Relaxed surfaces of Hf6OsTe2 (P-62m)

Miller indices refer to the conventional cell with roughly a = 7.8 Å, c = 3.5 Å. A slab's termination, or an adsorbate's site, needn't be the most stable one. Unless it was free, the lattice is the bulk crystal's, which may come from another functional.

A (10-10) slab (12 Hf, 2 Os and 4 Te atoms), relaxed in PBEsol:
18
Lattice="3.539 0 0 0 7.7558 0 0 0 27.0755" pbc="T T F"
Hf 0 1.656 7.835
Te 1.77 3.984 7.878
Hf 1.77 6.881 8.433
Os 0 7.655 10.115
Hf 1.77 1.956 10.199
Hf 0 4.6 10.233
Hf 1.77 6.723 11.863
Te 1.77 3.835 12.443
Hf 0 1.483 12.839
Hf 0 5.361 14.236
Te 1.77 7.713 14.632
Hf 1.77 2.845 15.213
Hf 0 0.722 16.843
Hf 1.77 5.834 16.876
Os 0 3.777 16.961
Hf 1.77 3.003 18.643
Te 1.77 0.106 19.198
Hf 0 5.534 19.241

A (10-11) slab (24 Hf, 4 Os and 8 Te atoms), relaxed in PBEsol with the first 14 atoms held:
36
Lattice="7.7558 0 0 3.8779 7.592 0 0 0 27.2075" pbc="T T F"
Hf 4.854 6.921 11.419
Te 7.756 6.436 11.675
Hf 3.094 1.65 12.196
Os 7.756 1.65 12.196
Te 3.878 4.455 12.718
Hf 8.732 3.97 12.974
Hf 10.087 6.871 13.446
Hf 5.804 2.475 13.762
Hf 6.209 5.67 14.078
Hf 0.976 0.979 14.55
Te 3.878 0.494 14.806
Hf 3.094 3.299 15.327
Os 7.756 3.299 15.327
Te 3.878 6.105 15.849
Hf 9.752 6.9 7.785
Hf 6.32 2.323 8.146
Te 7.737 4.84 8.189
Hf 4.869 5.496 8.502
Os 7.792 0.203 9.059
Hf 3.113 0.012 9.216
Te 3.761 2.877 9.247
Hf 8.742 2.498 9.956
Hf 10.095 5.303 10.305
Hf 5.758 0.89 10.665
Hf 6.198 4.04 10.869
Hf 8.718 5.61 16.126
Hf 6.197 0.909 16.68
Hf 5.74 4.039 16.824
Hf 6.229 7.17 17.286
Hf 8.764 2.525 17.583
Te 3.797 2.117 18.327
Hf 3.002 4.973 18.282
Os 7.748 4.844 18.38
Hf 8.756 7.07 19.044
Te 7.798 0.127 19.208
Hf 6.416 2.752 19.365

A (11-21) slab (24 Hf, 4 Os and 8 Te atoms), relaxed in PBEsol with the first 18 atoms held:
36
Lattice="8.5251 0 0 -2.0588 8.2727 0 0 0 24.1493" pbc="T T F"
Te 4.263 1.818 10.114
Te 0.735 4.575 10.114
Hf 7.118 2.55 10.378
Hf 0.756 7.523 10.378
Hf 6.62 5.724 10.772
Hf 3.956 7.806 10.772
Hf 3.59 4.593 10.893
Os 0 0 11.421
Hf 1.623 2.076 11.412
Te 5.732 3.697 12.728
Te 2.204 6.455 12.728
Hf 4.284 1.13 12.992
Hf 0.062 4.43 12.992
Hf 7.484 1.413 13.386
Hf -0.436 7.603 13.386
Hf 5.059 6.472 13.507
Os 1.469 1.88 14.035
Hf 3.092 3.956 14.026
Te 7.694 2.707 7.363
Te 0.769 8.12 7.363
Hf 5.702 0.627 8
Hf -0.769 5.685 8
Hf 5.126 3.961 8.275
Hf 2.606 5.931 8.275
Hf 2.171 2.778 8.384
Os 5.085 6.506 8.736
Hf 0.26 0.333 8.848
Hf 5.66 3.071 15.5
Hf 1.613 6.234 15.5
Te 5.749 0.145 15.671
Te -1.247 5.614 15.671
Hf 0.108 0.138 15.856
Hf 3.042 1.178 15.938
Hf 0.409 3.236 15.938
Os 2.978 3.809 16.526
Hf 4.472 5.721 16.45

A (31-40) slab (36 Hf, 6 Os and 12 Te atoms), relaxed in PBEsol with the first 20 atoms held:
54
Lattice="3.539 0 0 0 27.9638 0 0 0 27.9505" pbc="T T F"
Hf 1.77 9.424 12.061
Te 1.77 19.36 12.213
Hf 0 0.858 12.702
Hf 0 12.054 12.712
Te 1.77 3.227 12.834
Hf 1.77 6.175 12.999
Hf 0 24.731 13.089
Hf 1.77 22.045 13.442
Os 0 15.057 13.455
Hf 1.77 16.953 13.924
Te 1.77 26.888 14.076
Hf 0 8.387 14.565
Hf 0 19.583 14.575
Te 1.77 10.755 14.697
Hf 1.77 13.704 14.862
Hf 0 4.296 14.952
Hf 1.77 1.61 15.305
Os 0 22.586 15.318
Hf 1.77 24.481 15.787
Te 1.77 6.453 15.939
Hf 1.77 27.816 7.733
Hf 0 2.314 7.767
Te 1.77 4.511 8.461
Hf 0 25.351 9.176
Os 0 27.91 9.594
Hf 1.77 7.181 9.675
Hf 0 9.739 9.68
Hf 1.77 1.963 10.19
Te 1.77 11.971 10.298
Hf 0 4.509 10.899
Te 1.77 23.669 10.857
Hf 0 21.401 11.179
Hf 1.77 26.641 11.209
Os 0 7.467 11.515
Hf 0 17.16 11.476
Hf 1.77 14.616 11.593
Hf 0 15.909 16.279
Hf 0 27.084 16.401
Te 1.77 18.312 16.608
Hf 0 11.909 16.784
Hf 1.77 21.341 16.752
Os 0 2.059 17.224
Hf 1.77 9.169 17.184
Hf 1.77 4.068 17.633
Te 1.77 14.144 17.836
Hf 0 23.612 18.006
Hf 0 6.664 18.298
Te 1.77 25.888 18.525
Hf 1.77 0.876 18.653
Os 0 9.75 19.113
Hf 1.77 11.612 19.325
Hf 0 3.174 19.854
Hf 1.77 8.32 20.305
Te 1.77 5.419 20.399

A (21-30) slab (30 Hf, 5 Os and 10 Te atoms), relaxed in PBEsol with the first 18 atoms held:
45
Lattice="3.539 0 0 0 20.5199 0 0 0 28.4582" pbc="T T F"
Os 0 7.329 12.064
Hf 0 0.585 12.564
Hf 0 16.996 12.577
Hf 1.77 9.173 12.703
Hf 1.77 14.288 12.686
Te 1.77 2.931 12.91
Hf 1.77 5.853 13.342
Hf 0 11.734 13.59
Te 1.77 19.054 13.757
Os 0 14.657 14.603
Hf 0 3.804 15.116
Hf 0 7.913 15.102
Hf 1.77 1.097 15.224
Hf 1.77 16.502 15.242
Te 1.77 10.26 15.449
Hf 1.77 13.181 15.881
Hf 0 19.062 16.129
Te 1.77 5.863 16.295
Hf 1.77 0.033 7.52
Hf 0 2.477 7.779
Te 1.77 4.594 8.676
Hf 0 17.966 8.725
Os 0 20.472 9.382
Hf 1.77 1.904 10.161
Hf 1.77 7.089 10.181
Hf 0 9.605 10.255
Te 1.77 16.151 10.254
Hf 0 13.877 10.36
Hf 1.77 19.068 10.874
Hf 0 4.372 11.1
Te 1.77 11.73 11.124
Os 0 1.373 17.186
Hf 0 15.258 17.493
Hf 0 11.214 17.642
Hf 1.77 3.333 17.761
Hf 1.77 8.454 17.786
Te 1.77 17.581 18.059
Hf 1.77 0.029 18.48
Hf 0 5.853 18.665
Te 1.77 13.342 18.88
Os 0 8.852 19.756
Hf 0 2.23 19.882
Hf 1.77 10.689 20.147
Te 1.77 4.416 20.64
Hf 1.77 7.316 20.813

A (31-40) slab (36 Hf, 6 Os and 12 Te atoms), relaxed in PBEsol with the first 29 atoms held:
54
Lattice="3.539 0 0 0 27.9638 0 0 0 29.5164" pbc="T T F"
Hf 1.77 9.424 12.061
Te 1.77 19.36 12.213
Hf 0 0.858 12.702
Hf 0 12.054 12.712
Te 1.77 3.227 12.834
Hf 1.77 6.175 12.999
Hf 0 24.731 13.089
Hf 1.77 22.045 13.442
Os 0 15.057 13.455
Hf 1.77 16.953 13.924
Te 1.77 26.888 14.076
Hf 0 8.387 14.565
Hf 0 19.583 14.575
Te 1.77 10.755 14.697
Hf 1.77 13.704 14.862
Hf 0 4.296 14.952
Hf 1.77 1.61 15.305
Os 0 22.586 15.318
Hf 1.77 24.481 15.787
Te 1.77 6.453 15.939
Hf 0 15.916 16.428
Hf 0 27.112 16.438
Te 1.77 18.284 16.56
Hf 1.77 21.233 16.725
Hf 0 11.825 16.814
Os 0 2.151 17.181
Hf 1.77 9.138 17.168
Hf 1.77 4.046 17.65
Te 1.77 13.982 17.802
Hf 0 2.273 7.773
Hf 1.77 27.757 7.795
Te 1.77 4.491 8.449
Hf 0 25.3 9.301
Hf 1.77 7.173 9.666
Hf 0 9.739 9.683
Os 0 27.91 9.653
Hf 1.77 1.968 10.192
Te 1.77 11.974 10.3
Hf 0 4.509 10.888
Te 1.77 23.607 10.945
Hf 1.77 26.643 11.229
Os 0 7.461 11.504
Hf 0 17.171 11.518
Hf 1.77 14.626 11.59
Hf 0 23.583 17.987
Hf 0 6.662 18.265
Te 1.77 25.888 18.518
Hf 1.77 0.915 18.625
Os 0 9.698 19.092
Hf 1.77 11.591 19.557
Hf 0 3.179 19.882
Te 1.77 5.447 20.393
Hf 1.77 8.372 20.478
Hf 0 10.488 21.715

A (11-20) slab (18 Hf, 3 Os and 6 Te atoms), relaxed in PBEsol with the first 9 atoms held:
27
Lattice="3.539 0 0 0 13.4334 0 0 0 25.6841" pbc="T T F"
Hf 1.77 6.717 11.378
Hf 0 4.037 11.783
Hf 0 9.396 11.783
Hf 0 0 12.546
Te 1.77 2.239 13.33
Os 0 6.717 13.33
Te 1.77 11.194 13.33
Hf 1.77 5.026 14.306
Hf 1.77 8.407 14.306
Hf 1.77 0 7.492
Hf 0 2.502 8.118
Hf 0 10.931 8.118
Hf 0 6.717 9.015
Te 1.77 4.472 9.344
Te 1.77 8.962 9.344
Os 0 0 9.358
Hf 1.77 1.714 10.465
Hf 1.77 11.72 10.465
Hf 1.77 0 15.288
Hf 0 2.738 15.656
Hf 0 10.695 15.656
Hf 0 6.717 16.278
Os 0 0 17.301
Te 1.77 4.576 17.282
Te 1.77 8.857 17.282
Hf 1.77 1.731 18.018
Hf 1.77 11.703 18.018
